Relaxed structures from a DFT study of one Na atom on free-standing monolayer 1H-MoS2 with three empty S columns about one ring

They can include metastable forms and reference structures, such as a clean host or a free molecule. Learned potentials proposed many of the starting structures, and made any amorphous part.

A slab (Mo27NaS48, net moment 1 μB), relaxed in r2SCAN+rVV10:
76
Lattice="14.2758 8.2421 0 -14.2758 8.2421 0 0 0 17" pbc="T T F"
S -0.014 3.312 6.309
S -3.133 3.571 6.348
S -6.359 3.7 6.349
S -4.757 6.423 6.349
S 4.747 6.415 6.349
S -11.322 6.593 6.301
S 11.341 6.623 6.303
S -6.349 9.204 6.349
S 3.139 9.186 6.35
S 6.34 9.197 6.348
S 9.612 9.204 6.347
S 1.519 12.049 6.333
S 4.698 11.982 6.35
S -1.52 12.056 6.336
S 3.114 3.559 6.352
S 6.351 3.699 6.35
S -1.575 6.334 6.36
S 1.563 6.328 6.361
S -7.99 6.473 6.352
S 7.989 6.474 6.354
S -9.63 9.2 6.351
S -3.148 9.194 6.35
S -0.005 9.173 6.351
S -4.694 11.995 6.354
Mo -0.062 1.609 7.897
Mo 3.025 1.746 7.895
Mo -3.053 1.761 7.895
Mo -1.559 4.438 7.897
Mo 1.542 4.43 7.897
Mo -7.968 4.632 7.894
Mo -4.749 4.575 7.896
Mo 4.736 4.568 7.896
Mo 7.964 4.635 7.895
Mo -3.157 7.325 7.897
Mo -0.005 7.297 7.896
Mo 3.147 7.319 7.896
Mo -9.623 7.389 7.897
Mo -6.361 7.362 7.897
Mo 6.354 7.357 7.897
Mo 9.622 7.399 7.898
Mo -12.764 7.492 7.876
Mo 12.756 7.586 7.878
Mo -7.959 10.108 7.897
Mo -4.735 10.132 7.895
Mo -1.562 10.144 7.892
Mo 1.555 10.14 7.891
Mo 4.729 10.123 7.894
Mo 7.946 10.109 7.896
Mo -3.075 12.97 7.885
Mo 3.084 12.952 7.884
Mo 0.007 13.076 7.854
S -3.133 3.57 9.443
S 3.115 3.558 9.439
S -6.362 3.701 9.442
S 6.353 3.7 9.441
S -1.575 6.335 9.433
S 1.563 6.328 9.432
S -4.756 6.422 9.445
S 4.747 6.415 9.444
S -7.99 6.47 9.44
S 7.988 6.472 9.438
S -9.63 9.2 9.44
S -6.347 9.206 9.443
S -3.146 9.197 9.439
S -0.004 9.175 9.435
S 3.138 9.19 9.438
S 6.339 9.199 9.444
S 9.611 9.205 9.444
S -4.687 11.999 9.429
S 4.69 11.986 9.431
S -1.506 12.079 9.42
S 1.506 12.071 9.42
S -0.015 3.314 9.484
S -11.338 6.596 9.475
S 11.355 6.628 9.476
Na -0.014 14.518 10.699

A slab (Mo27NaS48, net moment 1 μB), relaxed in r2SCAN+rVV10:
76
Lattice="14.2758 8.2421 0 -14.2758 8.2421 0 0 0 17" pbc="T T F"
S -0.057 3.376 6.304
S 3.078 3.537 6.337
S 11.41 6.592 6.311
S -9.679 9.147 6.337
S 2.886 14.755 6.305
S -3.158 3.558 6.352
S 6.333 3.661 6.353
S -1.611 6.336 6.355
S 1.547 6.322 6.354
S -8.034 6.429 6.354
S -4.795 6.396 6.351
S 4.747 6.375 6.352
S 8.011 6.441 6.363
S -0.025 9.137 6.352
S 3.138 9.142 6.351
S -6.386 9.173 6.352
S -3.182 9.166 6.351
S 6.343 9.154 6.351
S 9.63 9.171 6.352
S 4.677 11.929 6.356
S 7.896 11.902 6.352
S -4.697 11.966 6.363
S -1.524 12.003 6.352
S 1.498 11.977 6.351
Mo -0.149 1.675 7.88
Mo 2.952 1.71 7.857
Mo -3.035 1.762 7.897
Mo 1.513 4.436 7.886
Mo -4.777 4.549 7.899
Mo -1.592 4.462 7.9
Mo 4.714 4.526 7.893
Mo 7.958 4.6 7.899
Mo -9.685 7.342 7.887
Mo -6.404 7.328 7.897
Mo -3.194 7.305 7.9
Mo -0.029 7.275 7.897
Mo 3.141 7.282 7.897
Mo 6.361 7.316 7.899
Mo 9.664 7.374 7.899
Mo -8.004 10.069 7.893
Mo -4.764 10.1 7.899
Mo -1.587 10.097 7.899
Mo 1.547 10.079 7.899
Mo 4.726 10.073 7.9
Mo 7.948 10.069 7.899
Mo 6.281 12.829 7.897
Mo -3.062 12.93 7.899
Mo 3.063 12.882 7.9
Mo 0.004 12.98 7.897
Mo 1.362 15.52 7.88
Mo -1.388 15.68 7.899
S 3.067 3.515 9.422
S -3.158 3.558 9.444
S 6.331 3.66 9.437
S -1.609 6.338 9.442
S 1.547 6.313 9.432
S -8.041 6.433 9.432
S -4.798 6.396 9.446
S 4.744 6.372 9.44
S 8.01 6.441 9.435
S -9.704 9.148 9.422
S -0.025 9.134 9.444
S 3.137 9.139 9.446
S -6.391 9.172 9.44
S -3.182 9.166 9.447
S 6.344 9.153 9.447
S 9.63 9.172 9.443
S 4.679 11.93 9.442
S 7.894 11.903 9.444
S -4.697 11.966 9.435
S -1.523 12.002 9.443
S 1.498 11.976 9.445
S -0.053 3.361 9.478
S 11.408 6.59 9.487
S 2.876 14.766 9.478
Na 1.687 0.98 10.696

A slab (Mo27NaS48, net moment 1 μB), relaxed in r2SCAN+rVV10:
76
Lattice="14.2758 8.2421 0 -14.2758 8.2421 0 0 0 17" pbc="T T F"
S -0.001 3.287 6.313
S -11.331 6.586 6.307
S 11.329 6.586 6.304
S -1.52 12.028 6.337
S 1.519 12.029 6.337
S -3.124 3.54 6.355
S 3.122 3.54 6.355
S -6.356 3.676 6.354
S 6.354 3.675 6.354
S -1.569 6.307 6.366
S 1.567 6.307 6.366
S -7.989 6.449 6.358
S -4.752 6.395 6.354
S 4.75 6.395 6.354
S 7.987 6.449 6.357
S -0.001 9.149 6.356
S -9.621 9.178 6.354
S -6.345 9.177 6.353
S -3.144 9.166 6.355
S 3.142 9.166 6.354
S 6.343 9.177 6.353
S 9.619 9.178 6.354
S -4.697 11.965 6.356
S 4.695 11.965 6.356
Mo -0.001 1.585 7.901
Mo -1.551 4.409 7.902
Mo 1.55 4.409 7.902
Mo -4.743 4.547 7.901
Mo 4.741 4.547 7.901
Mo -7.966 4.61 7.899
Mo 7.964 4.61 7.899
Mo -6.358 7.336 7.902
Mo -3.152 7.298 7.901
Mo -0.001 7.273 7.901
Mo 3.15 7.298 7.901
Mo 6.356 7.336 7.902
Mo -9.622 7.37 7.903
Mo 9.62 7.37 7.901
Mo -12.757 7.518 7.882
Mo 12.756 7.518 7.879
Mo -11.237 9.971 7.899
Mo 11.235 9.971 7.899
Mo -7.953 10.085 7.901
Mo -4.732 10.104 7.899
Mo -1.559 10.119 7.896
Mo 1.557 10.119 7.896
Mo 4.731 10.104 7.899
Mo 7.951 10.085 7.901
Mo -3.08 12.938 7.887
Mo 3.078 12.938 7.888
Mo -0.001 13.052 7.855
S -3.125 3.539 9.446
S 3.123 3.539 9.446
S -6.358 3.676 9.446
S 6.356 3.677 9.446
S -1.57 6.307 9.437
S 1.568 6.307 9.437
S -7.989 6.447 9.444
S -4.752 6.395 9.449
S 4.75 6.395 9.449
S 7.987 6.447 9.444
S -9.62 9.178 9.447
S -6.343 9.179 9.448
S -3.142 9.171 9.443
S -0.001 9.152 9.44
S 3.14 9.17 9.443
S 6.341 9.179 9.448
S 9.618 9.178 9.446
S -4.689 11.97 9.434
S 4.687 11.969 9.434
S -1.506 12.053 9.422
S 1.504 12.052 9.422
S -0.001 3.289 9.489
S -11.346 6.589 9.481
S 11.345 6.589 9.479
Na 0.008 14.477 10.696

A slab (Mo27NaS48, net moment 1 μB), relaxed in r2SCAN+rVV10:
76
Lattice="14.2758 8.2421 0 -14.2758 8.2421 0 0 0 17" pbc="T T F"
S -0.023 3.301 6.308
S -3.136 3.569 6.342
S -6.357 3.686 6.345
S 6.354 3.684 6.349
S -4.758 6.413 6.345
S 4.754 6.397 6.347
S -11.312 6.558 6.296
S 11.372 6.624 6.304
S -6.349 9.193 6.348
S -3.148 9.182 6.347
S -0.003 9.155 6.347
S 3.145 9.165 6.345
S 6.347 9.177 6.344
S 9.616 9.192 6.342
S -1.513 12.039 6.333
S 1.527 12.023 6.326
S 4.708 11.957 6.344
S 3.112 3.542 6.351
S -1.575 6.326 6.356
S 1.565 6.311 6.357
S -7.989 6.458 6.35
S 8.003 6.461 6.354
S -9.639 9.184 6.351
S -4.684 11.986 6.353
Mo 0.025 13.052 7.85
Mo -0.134 1.597 7.894
Mo -3.057 1.765 7.892
Mo -1.563 4.434 7.894
Mo 1.541 4.416 7.894
Mo -7.965 4.615 7.891
Mo -4.751 4.566 7.893
Mo 4.738 4.551 7.893
Mo 7.971 4.622 7.892
Mo -6.362 7.35 7.895
Mo -3.157 7.315 7.894
Mo -0.003 7.282 7.893
Mo 3.151 7.3 7.893
Mo 6.362 7.34 7.894
Mo -12.788 7.396 7.871
Mo -9.625 7.37 7.894
Mo 9.64 7.392 7.896
Mo 12.782 7.615 7.878
Mo -11.263 9.973 7.891
Mo -7.962 10.092 7.894
Mo -4.732 10.121 7.893
Mo -1.558 10.127 7.888
Mo 1.56 10.119 7.886
Mo 4.736 10.101 7.89
Mo 7.95 10.095 7.893
Mo 3.097 12.921 7.879
Mo -3.059 12.961 7.883
S 3.112 3.542 9.434
S -3.136 3.568 9.443
S -6.36 3.687 9.439
S 6.356 3.685 9.438
S -1.575 6.327 9.431
S 1.565 6.312 9.429
S -4.758 6.413 9.442
S 4.753 6.398 9.44
S -7.99 6.455 9.436
S 8.002 6.459 9.434
S -9.639 9.183 9.433
S -6.348 9.195 9.44
S -3.145 9.186 9.437
S -0.001 9.158 9.432
S 3.143 9.17 9.434
S 6.345 9.18 9.441
S 9.614 9.194 9.444
S -4.677 11.99 9.426
S 1.515 12.045 9.418
S 4.7 11.961 9.429
S -1.497 12.062 9.416
S -0.025 3.303 9.48
S -11.332 6.558 9.47
S 11.384 6.629 9.474
Na -0.039 14.479 10.704

A slab (Mo27NaS48, net moment 1 μB), relaxed in r2SCAN+rVV10:
76
Lattice="14.2758 8.2421 0 -14.2758 8.2421 0 0 0 17" pbc="T T F"
S 0.006 3.318 6.261
S -3.124 3.528 6.326
S 3.131 3.579 6.289
S 6.356 3.674 6.312
S -1.582 6.303 6.327
S 1.564 6.327 6.319
S -8.019 6.439 6.319
S -4.769 6.384 6.318
S 4.756 6.404 6.313
S 7.99 6.443 6.323
S 11.329 6.545 6.286
S -11.404 6.595 6.261
S -0.009 9.144 6.321
S -9.615 9.171 6.289
S -6.356 9.165 6.313
S -3.157 9.153 6.32
S 3.141 9.169 6.318
S 6.345 9.18 6.32
S 9.641 9.166 6.323
S -4.705 11.946 6.322
S 7.911 11.911 6.321
S -1.521 12.014 6.323
S 1.49 12.021 6.326
S 4.663 11.969 6.327
Mo 0.157 1.585 7.821
Mo 3.051 1.766 7.819
Mo 1.552 4.431 7.848
Mo -9.667 7.377 7.848
Mo -12.83 7.591 7.821
Mo -1.552 4.411 7.863
Mo -4.752 4.539 7.866
Mo 4.746 4.555 7.856
Mo 7.962 4.601 7.863
Mo -6.382 7.326 7.862
Mo -3.167 7.288 7.866
Mo -0.01 7.271 7.863
Mo 3.15 7.302 7.862
Mo 6.358 7.336 7.865
Mo 9.625 7.355 7.868
Mo 12.785 7.383 7.881
Mo 11.266 9.956 7.864
Mo -7.962 10.081 7.856
Mo -4.747 10.087 7.864
Mo -1.573 10.103 7.866
Mo 1.551 10.106 7.866
Mo 4.724 10.105 7.866
Mo 7.959 10.077 7.866
Mo 6.288 12.846 7.863
Mo -3.097 12.906 7.868
Mo 3.04 12.941 7.863
Mo -0.025 13.027 7.864
S 0.02 3.277 9.433
S -3.122 3.529 9.403
S 3.119 3.557 9.396
S 6.352 3.672 9.405
S -1.579 6.301 9.401
S 1.563 6.314 9.396
S -8.03 6.445 9.396
S -4.772 6.386 9.411
S 4.753 6.398 9.409
S 7.986 6.441 9.408
S -11.433 6.627 9.433
S -0.01 9.14 9.409
S -9.64 9.172 9.396
S -6.363 9.165 9.409
S -3.158 9.154 9.411
S 3.14 9.165 9.411
S 6.345 9.179 9.411
S 9.639 9.168 9.406
S -4.709 11.944 9.408
S 7.907 11.912 9.409
S -1.52 12.012 9.406
S 1.492 12.022 9.403
S 4.664 11.973 9.401
S 11.318 6.538 9.456
Na 1.872 1.086 10.739
